Relaxed crystal structures

Ce3MgIr8 (R3m), relaxed in r2SCAN:
{"group": "R3m", "cell": {"a": 5.325, "c": 26.079}, "sites": [["Ce", "3a", 0, 0, 0], ["Ce", "3a", 0, 0, 0.1259], ["Ce", "3a", 0, 0, 0.5066], ["Mg", "3a", 0, 0, 0.6303], ["Ir", "3a", 0, 0, 0.3147], ["Ir", "3a", 0, 0, 0.8151], ["Ir", "9b", 0.1671, 0.8329, 0.3978], ["Ir", "9b", 0.1673, 0.8327, 0.8993]]}

Mg3Ir5B2 (Pbam), relaxed in r2SCAN:
{"group": "Pbam", "cell": {"a": 9.675, "b": 9.36, "c": 2.933}, "sites": [["Mg", "2a", 0, 0, 0], ["Mg", "4g", 0.1584, 0.6973, 0], ["Ir", "2d", 0, 0.5, 0.5], ["Ir", "4h", 0.0915, 0.2176, 0.5], ["Ir", "4h", 0.2239, 0.9505, 0.5], ["B", "4g", 0.3721, 0.878, 0]]}

Nd2MgIr2 (Immm), relaxed in r2SCAN:
{"group": "Immm", "cell": {"a": 4.331, "b": 5.989, "c": 8.617}, "sites": [["Nd", "4i", 0, 0, 0.2963], ["Mg", "2b", 0, 0.5, 0.5], ["Ir", "4g", 0, 0.2762, 0]]}

Nd2MgIr2 (P4/mbm), relaxed in r2SCAN:
{"group": "P4/mbm", "cell": {"a": 7.547, "c": 4.009}, "sites": [["Nd", "4h", 0.1701, 0.6701, 0.5], ["Mg", "2a", 0, 0, 0], ["Ir", "4g", 0.3687, 0.8687, 0]]}
